Relaxed structures: P63/mmc Mg(10-11) on I4/m Ti4O5(101)

4 cells of Mg(10-11) on 3 of Ti4O5(101), with [1-210] along [010]; the film is strained by +4.9% and −1.1% in the plane and −1.8% along its normal. The learned potential PET-MAD placed the film on the substrate, for up to three pairs of terminations. DFT then relaxed up to 6 Å on each side of the interface, with the rest of the substrate held and the rest of the film rigid, and the same atoms of each slab alone.

The interface (40 Mg, 60 O and 48 Ti atoms), relaxed in r2SCAN+rVV10:
148
Lattice="-4.2584 5.03 0 -6.7829 -10.06 0 0 0 38.4" pbc="T T F"
O -7.583 -3.805 6.73
O -6.741 1.225 6.73
O -1.641 1.225 6.73
O -9.19 -6.285 7.389
O -8.349 -1.254 7.389
O -3.249 -1.254 7.389
Ti -7.633 -7.518 7.718
Ti -6.792 -2.488 7.718
Ti -1.692 -2.488 7.718
O -5.888 -8.493 7.99
Ti -8.552 -4.672 8
Ti -3.452 -4.672 8
O -5.047 -3.463 7.99
Ti -2.611 0.358 8
O -4.205 1.567 7.99
O -6.825 -5.84 8.518
O -5.984 -0.81 8.518
O -0.884 -0.81 8.518
Ti -5.137 -6.815 9.052
Ti -4.295 -1.785 9.052
Ti -3.454 3.245 9.052
O -7.695 -3.153 9.286
O -2.595 -3.153 9.286
O -1.753 1.877 9.286
Ti -6.794 -9.417 9.608
Ti -5.952 -4.387 9.608
Ti -5.111 0.643 9.608
O -9.202 -5.289 9.951
O -4.102 -5.289 9.951
O -3.26 -0.259 9.951
O -5.952 -7.78 10.679
O -5.111 -2.75 10.679
O -4.269 2.28 10.679
Ti -8.408 -3.796 11.134
Ti -3.308 -3.796 11.134
Ti -2.466 1.234 11.134
O -6.746 -4.938 11.431
O -5.904 0.092 11.431
O -0.804 0.092 11.431
Ti -5.072 -6.133 11.596
Ti -4.231 -1.103 11.596
Ti -3.389 3.927 11.596
O -8.517 -7.21 12.07
O -7.675 -2.18 12.07
O -2.575 -2.18 12.07
Ti -6.846 -8.246 12.451
Ti -6.004 -3.216 12.451
Ti -5.163 1.814 12.451
O -9.448 -4.466 12.738
O -4.348 -4.466 12.738
O -3.507 0.564 12.738
Ti -7.771 -5.641 13.065
Ti -6.929 -0.611 13.065
Ti -1.829 -0.611 13.065
O -5.964 -6.693 13.505
O -5.122 -1.663 13.505
O -4.281 3.367 13.505
O -6.811 -4.122 14.143
O -5.97 0.908 14.143
O -0.87 0.908 14.143
Ti -10.104 -5.175 14.582
Ti -5.004 -5.175 14.582
Ti -4.163 -0.145 14.582
O -8.434 -6.371 14.933
O -7.586 -1.357 14.894
O -2.485 -1.354 14.915
Ti -6.765 -7.63 15.166
Ti -5.913 -2.617 15.172
Ti -5.081 2.409 15.184
O -9.351 -3.598 15.576
O -4.236 -3.599 15.57
O -3.403 1.443 15.587
Ti -7.685 -4.657 15.903
Ti -6.851 0.354 15.895
Ti -1.771 0.364 15.898
O -6.025 -5.932 16.23
O -5.167 -0.907 16.218
O -4.333 4.146 16.206
Ti -8.586 -2.016 16.59
Ti -3.477 -2.035 16.65
Ti -2.666 3.018 16.695
O -7.693 -8.14 16.974
O -6.84 -3.104 16.971
O -5.992 1.905 16.996
O -8.402 -5.501 17.641
O -2.458 -0.51 17.638
O -7.577 -0.529 17.653
Ti -6.722 -6.677 18.134
Ti -5.835 -1.647 18.096
Ti -4.932 3.445 18.073
O -4.211 -2.886 18.305
O -9.269 -2.764 18.327
O -3.367 2.169 18.393
Ti -7.569 -3.905 18.781
Ti -6.768 1.034 18.803
Ti -1.655 1.07 18.789
O -5.913 -5.131 18.984
O -11.009 -5.039 19.026
O -5.058 -0.093 19.049
Ti -9.346 -6.162 19.363
Ti -3.371 -1.248 19.36
Ti -8.441 -1.202 19.503
O -1.677 -2.331 19.65
O -7.715 -7.292 19.838
Ti -6.034 -8.468 19.936
Ti -5.236 -3.566 19.859
O -6.757 -2.208 19.875
Ti -4.337 1.466 20.011
Mg -5.722 -1.182 21.523
Mg -8.471 -7.815 21.752
Mg -3.356 -3.85 21.827
Mg -8.104 -3.595 21.852
Mg -10.573 -5.534 22.049
Mg -5.77 -5.904 22.069
Mg -2.702 -0.599 22.22
Mg -4.717 1.777 22.841
Mg -6.152 -8.21 24.124
Mg -8.282 -5.698 24.245
Mg -5.91 -3.596 24.328
Mg -2.852 -2.999 24.535
Mg -7.966 -1.096 24.479
Mg -4.92 -0.653 24.477
Mg -2.452 1.4 24.793
Mg -4.643 4.01 24.877
Mg -6.24 -6.045 26.684
Mg -8.369 -3.529 26.684
Mg -2.849 -1.014 26.684
Mg -4.978 1.501 26.684
Mg -7.218 -9.03 27.151
Mg -9.348 -6.515 27.151
Mg -3.827 -4 27.151
Mg -5.956 -1.485 27.151
Mg -6.338 -3.966 29.046
Mg -8.467 -1.451 29.046
Mg -2.947 1.064 29.046
Mg -5.076 3.579 29.046
Mg -7.321 -6.959 29.539
Mg -9.45 -4.444 29.539
Mg -3.93 -1.929 29.539
Mg -6.059 0.586 29.539
Mg -4.316 -4.415 31.45
Mg -6.445 -1.901 31.45
Mg -0.924 0.615 31.45
Mg -3.054 3.13 31.45
Mg -5.277 -7.388 31.878
Mg -7.406 -4.873 31.878
Mg -1.885 -2.358 31.878
Mg -4.014 0.157 31.878

The strained slab of P63/mmc Mg(10-11) alone (40 Mg atoms), relaxed in r2SCAN+rVV10:
40
Lattice="-4.2584 5.03 0 -6.7829 -10.06 0 0 0 23.04" pbc="T T F"
Mg -8.267 -7.549 6.563
Mg -10.396 -5.035 6.563
Mg -4.875 -2.52 6.563
Mg -7.005 -0.005 6.563
Mg -5.833 -5.485 6.975
Mg -7.962 -2.97 6.975
Mg -2.442 -0.455 6.975
Mg -4.571 2.06 6.975
Mg -6.215 -7.97 8.894
Mg -8.344 -5.455 8.894
Mg -2.824 -2.94 8.894
Mg -4.953 -0.425 8.894
Mg -5.932 -3.411 9.395
Mg -8.061 -0.896 9.395
Mg -2.54 1.619 9.395
Mg -4.669 4.134 9.395
Mg -6.304 -5.886 11.283
Mg -8.433 -3.371 11.283
Mg -2.913 -0.856 11.283
Mg -5.042 1.659 11.283
Mg -7.282 -8.871 11.751
Mg -9.412 -6.356 11.751
Mg -3.891 -3.841 11.751
Mg -6.02 -1.326 11.751
Mg -4.273 -6.323 13.645
Mg -6.402 -3.808 13.645
Mg -0.881 -1.293 13.645
Mg -3.011 1.222 13.645
Mg -7.385 -6.801 14.138
Mg -9.514 -4.286 14.138
Mg -3.994 -1.771 14.138
Mg -6.123 0.744 14.138
Mg -4.38 -4.257 16.049
Mg -6.509 -1.742 16.049
Mg -0.988 0.773 16.049
Mg -3.118 3.288 16.049
Mg -5.341 -7.23 16.477
Mg -7.47 -4.715 16.477
Mg -1.949 -2.2 16.477
Mg -4.078 0.315 16.477

The interface (40 Mg, 60 O and 48 Ti atoms), relaxed in r2SCAN+rVV10:
148
Lattice="-4.2584 5.03 0 -6.7829 -10.06 0 0 0 38.4" pbc="T T F"
O -9.161 -6.321 6.939
O -8.32 -1.291 6.939
O -3.22 -1.291 6.939
O -5.853 -8.587 7.418
Ti -7.553 -7.495 7.417
O -5.011 -3.557 7.418
Ti -6.712 -2.466 7.417
O -4.17 1.473 7.418
Ti -5.87 2.564 7.417
Ti -8.567 -4.752 7.822
Ti -3.467 -4.752 7.822
Ti -2.625 0.278 7.822
O -6.823 -5.807 8.155
O -5.982 -0.777 8.155
O -0.882 -0.777 8.155
Ti -5.184 -6.936 8.473
Ti -4.343 -1.907 8.473
Ti -3.501 3.124 8.473
O -7.767 -3.063 8.969
O -2.667 -3.063 8.969
O -1.825 1.967 8.969
Ti -6.881 -9.228 9.119
Ti -6.04 -4.198 9.119
Ti -5.198 0.832 9.119
O -9.39 -5.321 9.584
O -4.29 -5.321 9.584
O -3.448 -0.291 9.584
O -5.925 -7.738 10.273
O -5.083 -2.708 10.273
O -4.242 2.322 10.273
Ti -8.414 -3.804 10.732
Ti -3.314 -3.804 10.732
Ti -2.472 1.226 10.732
O -6.723 -4.936 11.007
O -5.882 0.094 11.007
O -0.782 0.094 11.007
Ti -5.057 -6.18 11.336
Ti -4.216 -1.15 11.336
Ti -3.374 3.88 11.336
O -8.516 -7.234 11.703
O -7.675 -2.204 11.703
O -2.575 -2.204 11.703
Ti -6.846 -8.246 12.056
Ti -6.004 -3.216 12.056
Ti -5.163 1.814 12.056
O -9.448 -4.466 12.342
O -4.348 -4.466 12.342
O -3.507 0.564 12.342
Ti -7.771 -5.641 12.67
Ti -6.929 -0.611 12.67
Ti -1.829 -0.611 12.67
O -5.964 -6.693 13.11
O -5.122 -1.663 13.11
O -4.281 3.367 13.11
O -6.811 -4.122 13.747
O -5.97 0.908 13.747
O -0.87 0.908 13.747
Ti -10.104 -5.175 14.187
Ti -5.004 -5.175 14.187
Ti -4.163 -0.145 14.187
O -8.427 -6.349 14.514
O -7.585 -1.319 14.514
O -2.486 -1.319 14.514
Ti -6.78 -7.621 14.812
Ti -5.952 -2.61 14.836
Ti -5.109 2.421 14.838
O -9.351 -3.607 15.174
O -4.248 -3.609 15.177
O -3.412 1.419 15.194
Ti -7.672 -4.635 15.526
Ti -6.818 0.398 15.522
Ti -1.731 0.394 15.547
O -6.019 -5.925 15.834
O -5.179 -0.915 15.847
O -4.338 4.131 15.844
Ti -8.583 -2.06 16.195
Ti -3.48 -2.062 16.207
Ti -2.653 2.969 16.227
O -7.623 -8.123 16.621
O -6.822 -3.124 16.656
O -5.969 1.903 16.663
O -8.497 -5.55 17.221
O -7.631 -0.537 17.206
O -2.513 -0.527 17.238
Ti -6.713 -6.564 17.727
Ti -5.011 3.437 17.728
Ti -5.861 -1.595 17.754
O -4.177 -2.815 17.945
O -9.263 -2.742 17.954
O -3.315 2.266 18
Ti -1.635 1.024 18.319
Ti -7.639 -4.056 18.371
Ti -6.812 0.955 18.369
O -10.992 -5.069 18.655
O -5.912 -5.006 18.669
O -5.083 -0.011 18.662
Ti -4.264 -6.066 19.04
Ti -3.459 -1.127 19.027
Ti -9.318 -6.102 19.117
O -7.692 -7.324 19.417
O -1.774 -2.402 19.355
O -6.927 -2.346 19.395
Ti -6.026 -8.481 19.5
Ti -5.164 -3.39 19.591
Ti -4.243 1.503 19.58
O -2.525 0.425 19.972
O -8.529 -4.454 20.134
O -3.461 -4.509 20.146
Mg -2.443 -3.111 21.26
Mg -7.497 -2.902 21.384
Mg -7.246 -6.917 21.546
Mg -4.862 -1.211 21.807
Mg -1.72 0.122 21.791
Mg -9.637 -4.712 21.933
Mg -4.703 -5.077 21.98
Mg -3.752 2.612 22.24
Mg -5.146 -7.437 24.005
Mg -7.335 -4.913 23.996
Mg -1.94 -2.234 24.076
Mg -3.922 0.23 24.164
Mg -6.988 -0.375 24.299
Mg -8.272 -7.895 24.42
Mg -4.945 -2.893 24.412
Mg -10.493 -5.384 24.644
Mg -5.293 -5.322 26.424
Mg -7.422 -2.807 26.424
Mg -1.901 -0.292 26.424
Mg -4.03 2.223 26.424
Mg -6.271 -8.307 26.892
Mg -8.4 -5.792 26.892
Mg -2.88 -3.277 26.892
Mg -5.009 -0.762 26.892
Mg -5.391 -3.243 28.786
Mg -7.52 -0.728 28.786
Mg -1.999 1.787 28.786
Mg -4.128 4.302 28.786
Mg -6.374 -6.236 29.279
Mg -8.503 -3.721 29.279
Mg -2.982 -1.206 29.279
Mg -5.111 1.309 29.279
Mg -6.76 -8.723 31.191
Mg -8.889 -6.208 31.191
Mg -3.369 -3.693 31.191
Mg -5.498 -1.178 31.191
Mg -6.458 -4.151 31.619
Mg -8.588 -1.636 31.619
Mg -3.067 0.879 31.619
Mg -5.196 3.394 31.619

The interface (40 Mg, 60 O and 48 Ti atoms), relaxed in r2SCAN+rVV10:
148
Lattice="-4.2584 5.03 0 -6.7829 -10.06 0 0 0 38.4" pbc="T T F"
Ti -5.9 -5.974 7.145
O -8.454 -2.077 7.101
O -3.354 -2.077 7.101
Ti -5.058 -0.944 7.145
O -2.512 2.953 7.101
Ti -4.217 4.086 7.145
Ti -7.786 -8.356 7.548
Ti -6.944 -3.326 7.548
Ti -6.103 1.704 7.548
O -10.214 -4.359 7.826
O -5.114 -4.359 7.826
O -4.273 0.671 7.826
Ti -8.503 -5.486 8.14
Ti -7.662 -0.456 8.14
Ti -2.562 -0.456 8.14
O -6.875 -6.647 8.69
O -6.034 -1.617 8.69
O -5.192 3.413 8.69
Ti -9.447 -2.789 8.809
Ti -4.347 -2.789 8.809
Ti -3.505 2.241 8.809
O -7.71 -3.908 9.313
O -6.868 1.122 9.313
O -1.768 1.122 9.313
O -9.344 -6.317 9.97
O -8.502 -1.287 9.97
O -3.402 -1.287 9.97
Ti -7.593 -7.395 10.431
Ti -6.752 -2.365 10.431
Ti -1.652 -2.365 10.431
O -5.897 -8.53 10.699
O -5.056 -3.5 10.699
O -4.214 1.53 10.699
Ti -8.492 -4.758 11.032
Ti -3.392 -4.758 11.032
Ti -2.55 0.272 11.032
O -6.849 -5.809 11.417
O -6.007 -0.779 11.417
O -0.907 -0.779 11.417
Ti -5.18 -6.826 11.759
Ti -4.338 -1.796 11.759
Ti -3.496 3.234 11.759
O -7.765 -3.041 12.044
O -2.665 -3.041 12.044
O -1.824 1.989 12.044
Ti -6.929 -9.246 12.372
Ti -6.088 -4.216 12.372
Ti -5.246 0.814 12.372
O -9.381 -5.268 12.811
O -4.281 -5.268 12.811
O -3.439 -0.238 12.811
O -5.97 -7.727 13.449
O -5.128 -2.697 13.449
O -4.287 2.333 13.449
Ti -8.421 -3.75 13.888
Ti -3.321 -3.75 13.888
Ti -2.48 1.28 13.888
O -6.744 -4.924 14.216
O -5.902 0.106 14.216
O -0.802 0.106 14.216
Ti -5.088 -6.174 14.503
Ti -4.246 -1.144 14.503
Ti -3.405 3.886 14.503
O -8.509 -7.191 14.875
O -7.676 -2.156 14.868
O -2.574 -2.162 14.879
Ti -6.875 -8.252 15.246
Ti -6.048 -3.226 15.224
Ti -5.188 1.819 15.246
O -9.456 -4.472 15.55
O -4.351 -4.477 15.547
O -3.502 0.566 15.534
Ti -7.766 -5.606 15.929
Ti -1.818 -0.603 15.946
Ti -6.927 -0.604 15.962
O -5.991 -6.694 16.302
O -5.134 -1.665 16.28
O -4.279 3.365 16.292
O -6.755 -4.112 16.962
O -5.94 0.912 16.957
O -0.855 0.899 16.975
Ti -10.091 -5.19 17.437
Ti -4.969 -5.209 17.418
Ti -4.119 -0.12 17.4
O -8.47 -6.483 17.592
O -7.696 -1.501 17.577
O -2.54 -1.428 17.62
Ti -6.822 -7.625 18.015
Ti -6.009 -2.52 18.004
Ti -5.125 2.47 17.978
O -4.309 -3.572 18.378
O -9.403 -3.549 18.427
O -3.455 1.493 18.414
Ti -7.82 -4.748 18.641
Ti -6.976 0.198 18.663
Ti -1.892 0.282 18.709
O -5.183 -0.901 18.937
O -6.056 -5.969 19.017
O -4.415 4.126 19.098
Ti -9.42 -6.89 19.308
Ti -3.487 -1.987 19.256
Ti -8.487 -1.888 19.384
O -7.827 -8.137 19.749
O -6.902 -3.18 19.672
O -6.088 1.884 19.721
O -8.462 -5.508 20.362
O -7.623 -0.469 20.428
O -2.566 -0.5 20.485
Mg -6.955 -6.697 21.021
Mg -5.104 3.483 21.071
Mg -6.389 0.79 21.407
Mg -9.281 -4.123 21.514
Mg -6.065 -3.327 21.509
Mg -2.429 1.262 21.595
Mg -3.862 -1.256 21.921
Mg -4.202 -6.171 22.149
Mg -9.341 -6.315 23.703
Mg -7.082 -8.742 23.771
Mg -3.815 -3.599 23.88
Mg -5.951 -1.151 23.932
Mg -4.892 1.754 24.037
Mg -6.288 -5.658 24.165
Mg -8.258 -3.303 24.3
Mg -2.639 -0.66 24.407
Mg -5.793 -3.271 26.195
Mg -7.922 -0.756 26.195
Mg -2.401 1.759 26.195
Mg -4.53 4.274 26.195
Mg -6.079 -7.828 26.662
Mg -8.208 -5.313 26.662
Mg -2.687 -2.798 26.662
Mg -4.816 -0.283 26.662
Mg -5.697 -5.346 28.556
Mg -7.827 -2.831 28.556
Mg -2.306 -0.316 28.556
Mg -4.435 2.199 28.556
Mg -8.104 -7.385 29.049
Mg -10.233 -4.87 29.049
Mg -4.713 -2.355 29.049
Mg -6.842 0.16 29.049
Mg -5.588 -7.415 30.961
Mg -7.717 -4.899 30.961
Mg -2.196 -2.385 30.961
Mg -4.325 0.131 30.961
Mg -4.626 -4.443 31.389
Mg -6.756 -1.928 31.389
Mg -1.235 0.587 31.389
Mg -3.364 3.102 31.389

The slab of I4/m Ti4O5(101) alone (60 O and 48 Ti atoms), relaxed in r2SCAN+rVV10:
108
Lattice="-4.2584 5.03 0 -6.7829 -10.06 0 0 0 26.88" pbc="T T F"
Ti -5.9 -5.974 6.923
O -8.454 -2.077 6.878
O -3.354 -2.077 6.878
Ti -5.058 -0.944 6.923
O -2.512 2.953 6.878
Ti -4.217 4.086 6.923
Ti -7.786 -8.356 7.326
Ti -6.944 -3.326 7.326
Ti -6.103 1.704 7.326
O -10.214 -4.359 7.604
O -5.114 -4.359 7.604
O -4.273 0.671 7.604
Ti -8.503 -5.486 7.918
Ti -7.662 -0.456 7.918
Ti -2.562 -0.456 7.918
O -6.875 -6.647 8.467
O -6.034 -1.617 8.467
O -5.192 3.413 8.467
Ti -9.447 -2.789 8.587
Ti -4.347 -2.789 8.587
Ti -3.505 2.241 8.587
O -7.71 -3.908 9.091
O -6.868 1.122 9.091
O -1.768 1.122 9.091
O -9.344 -6.317 9.748
O -8.502 -1.287 9.748
O -3.402 -1.287 9.748
Ti -7.593 -7.395 10.209
Ti -6.752 -2.365 10.209
Ti -1.652 -2.365 10.209
O -5.897 -8.53 10.477
O -5.056 -3.5 10.477
O -4.214 1.53 10.477
Ti -8.492 -4.758 10.81
Ti -3.392 -4.758 10.81
Ti -2.55 0.272 10.81
O -6.849 -5.809 11.195
O -6.007 -0.779 11.195
O -0.907 -0.779 11.195
Ti -5.18 -6.826 11.537
Ti -4.338 -1.796 11.537
Ti -3.496 3.234 11.537
O -7.765 -3.041 11.822
O -2.665 -3.041 11.822
O -1.824 1.989 11.822
Ti -6.929 -9.246 12.149
Ti -6.088 -4.216 12.149
Ti -5.246 0.814 12.149
O -9.381 -5.268 12.589
O -4.281 -5.268 12.589
O -3.439 -0.238 12.589
O -5.97 -7.727 13.226
O -5.128 -2.697 13.226
O -4.287 2.333 13.226
Ti -8.421 -3.75 13.666
Ti -3.321 -3.75 13.666
Ti -2.48 1.28 13.666
O -6.744 -4.924 13.994
O -5.902 0.106 13.994
O -0.802 0.106 13.994
Ti -5.088 -6.174 14.28
Ti -4.246 -1.144 14.28
Ti -3.405 3.886 14.28
O -8.516 -7.206 14.676
O -7.675 -2.176 14.676
O -2.575 -2.176 14.676
Ti -6.879 -8.275 15.083
Ti -6.037 -3.245 15.083
Ti -5.196 1.785 15.083
O -9.453 -4.464 15.317
O -4.353 -4.464 15.317
O -3.512 0.566 15.317
Ti -7.762 -5.613 15.649
Ti -6.92 -0.583 15.649
Ti -1.82 -0.583 15.649
O -5.959 -6.676 16.062
O -5.118 -1.646 16.062
O -4.276 3.384 16.062
O -6.875 -4.147 16.783
O -6.033 0.883 16.783
O -0.933 0.883 16.783
Ti -10.151 -5.109 17.178
Ti -5.051 -5.109 17.178
Ti -4.21 -0.079 17.178
O -8.427 -6.319 17.453
O -7.586 -1.289 17.453
O -2.486 -1.289 17.453
Ti -6.737 -7.625 17.753
Ti -5.895 -2.595 17.753
Ti -5.054 2.435 17.753
O -9.313 -3.602 18.202
O -4.214 -3.602 18.202
O -3.372 1.428 18.202
O -6.024 -5.926 18.77
Ti -7.659 -4.758 18.758
O -5.182 -0.896 18.77
Ti -6.818 0.272 18.758
Ti -1.718 0.272 18.758
O -4.341 4.134 18.77
Ti -8.558 -1.956 19.021
Ti -3.458 -1.956 19.021
Ti -2.617 3.074 19.021
O -7.757 -8.189 19.357
O -6.915 -3.159 19.357
O -6.074 1.871 19.356
O -8.585 -5.617 20.012
O -7.744 -0.587 20.012
O -2.644 -0.587 20.012
